Relaxed structures: Fm-3m AgBr(100) on F-43m ZnSe(100)

2 cells of AgBr(100) on 2 of ZnSe(100), with [010] along [001]; the film is strained by −1.7% and −1.7% in the plane and +1.9% along its normal. The learned potential PET-MAD placed the film on the substrate, for up to three pairs of terminations. DFT then relaxed up to 6 Å on each side of the interface, with the rest of the substrate held and the rest of the film rigid, and the same atoms of each slab alone.

The interface (16 Ag, 16 Br, 14 Se and 14 Zn atoms), relaxed in r2SCAN+rVV10:
60
Lattice="3.9914 3.9914 0 -3.9914 3.9914 0 0 0 53.76" pbc="T T F"
Zn 1.99 2.002 6.602
Se -0.246 1.996 6.725
Se 0.238 5.988 6.721
Zn -0.005 3.993 8.188
Zn 3.988 3.991 8.188
Se -2 4.002 9.617
Se 1.991 3.98 9.616
Zn -1.996 1.996 11.028
Zn 1.996 1.996 11.028
Se 0 1.996 12.44
Se 0 5.987 12.44
Zn 0 0 13.851
Zn 0 3.991 13.851
Se -1.996 3.991 15.262
Se 1.996 3.991 15.262
Zn -1.996 1.996 16.673
Zn 1.996 1.996 16.673
Se 0 1.996 18.084
Se 0 5.987 18.084
Zn -3.99 3.992 19.5
Zn 0.003 3.991 19.485
Se -1.985 3.983 20.899
Se 1.985 3.986 20.899
Zn -1.99 5.98 22.312
Zn 2 5.982 22.316
Se 0.005 1.793 23.724
Se 0.003 6.176 23.725
Zn 0.012 3.985 24.506
Ag 0.005 1.543 26.439
Ag -0.009 6.427 26.444
Br -1.733 3.979 26.592
Br 1.73 3.993 26.595
Br -0.001 1.865 29.404
Br -0.022 6.088 29.41
Ag -1.859 3.962 29.479
Ag 1.836 3.991 29.486
Ag -0.031 1.957 32.358
Br -2.027 3.953 32.358
Br 1.964 3.953 32.358
Ag -0.031 5.948 32.358
Br -0.031 1.957 35.282
Ag -2.027 3.953 35.282
Ag 1.964 3.953 35.282
Br -0.031 5.948 35.282
Ag -0.031 1.957 38.207
Br -2.027 3.953 38.207
Br 1.964 3.953 38.207
Ag -0.031 5.948 38.207
Br -0.031 1.957 41.131
Ag -2.027 3.953 41.131
Ag 1.964 3.953 41.131
Br -0.031 5.948 41.131
Br -2.028 3.954 43.99
Br 1.964 3.954 43.99
Ag -0.034 1.955 44.283
Ag -0.034 5.946 44.283
Ag -2.031 3.973 46.784
Ag 1.96 3.973 46.784
Br -0.036 1.978 47.158
Br -0.036 5.97 47.158

The strained slab of Fm-3m AgBr(100) alone (16 Ag and 16 Br atoms), relaxed in r2SCAN+rVV10:
32
Lattice="3.9914 3.9914 0 -3.9914 3.9914 0 0 0 34.56" pbc="T T F"
Br -2.033 4.707 6.876
Br 1.958 4.709 6.872
Ag -0.037 2.826 7.436
Ag -0.039 6.818 7.436
Ag 1.965 3.878 9.644
Ag -2.026 3.88 9.654
Br -0.031 1.909 10.063
Br -0.03 5.9 10.063
Ag -0.031 1.957 12.922
Br -2.027 3.953 12.922
Br 1.964 3.953 12.922
Ag -0.031 5.948 12.922
Br -0.031 1.957 15.846
Ag -2.027 3.953 15.846
Ag 1.964 3.953 15.846
Br -0.031 5.948 15.846
Ag -0.031 1.957 18.77
Br -2.027 3.953 18.77
Br 1.964 3.953 18.77
Ag -0.031 5.948 18.77
Br -0.031 1.957 21.695
Ag -2.027 3.953 21.695
Ag 1.964 3.953 21.695
Br -0.031 5.948 21.695
Br -2.028 3.954 24.553
Br 1.964 3.954 24.553
Ag -0.034 1.955 24.847
Ag -0.034 5.946 24.847
Ag -2.031 3.973 27.348
Ag 1.96 3.973 27.348
Br -0.036 1.978 27.722
Br -0.036 5.97 27.722

The interface (16 Ag, 16 Br, 14 Se and 14 Zn atoms), relaxed in r2SCAN+rVV10:
60
Lattice="3.9914 3.9914 0 -3.9914 3.9914 0 0 0 57.6" pbc="T T F"
Se -0.01 1.993 6.939
Zn -0.003 0.492 8.665
Zn 0 3.499 8.662
Se -1.997 3.993 9.982
Se 1.991 3.994 9.985
Zn -1.974 5.989 11.412
Zn 1.976 5.99 11.414
Se 0 1.996 12.819
Se 0 5.987 12.819
Zn 0 0 14.23
Zn 0 3.991 14.23
Se -1.996 3.991 15.641
Se 1.996 3.991 15.641
Zn -1.996 1.996 17.053
Zn 1.996 1.996 17.053
Se 0 1.996 18.464
Se 0 5.987 18.464
Zn 0 0 19.875
Zn 0 3.991 19.875
Se -1.997 3.992 21.296
Se 1.995 4.006 21.272
Zn 1.992 2.028 22.681
Zn 1.993 5.968 22.71
Se 0.007 2.05 24.12
Se -0.015 6.038 24.118
Zn -3.504 4.071 25.446
Zn -0.504 4.073 25.451
Se -2.007 3.805 27.167
Ag -2.057 5.153 29.676
Br 0.042 3.199 29.92
Br -0.161 7.191 29.886
Ag 1.939 5.328 30.128
Ag -0.077 3.16 32.837
Br -2.094 5.135 32.783
Ag -0.129 7.153 32.822
Br 1.894 5.178 32.912
Br -0.106 3.166 35.761
Ag -2.102 5.162 35.761
Ag 1.89 5.162 35.761
Br -0.106 7.158 35.761
Ag -0.106 3.166 38.685
Br -2.102 5.162 38.685
Br 1.89 5.162 38.685
Ag -0.106 7.158 38.685
Br -0.106 3.166 41.609
Ag -2.102 5.162 41.609
Ag 1.89 5.162 41.609
Br -0.106 7.158 41.609
Ag -0.106 3.166 44.533
Br -2.102 5.162 44.533
Br 1.89 5.162 44.533
Ag -0.106 7.158 44.533
Br -0.107 3.168 47.392
Br -0.107 7.159 47.392
Ag -2.104 5.16 47.686
Ag 1.887 5.16 47.686
Ag -0.11 3.187 50.186
Ag -0.11 7.178 50.186
Br -2.106 5.184 50.561
Br 1.885 5.184 50.561
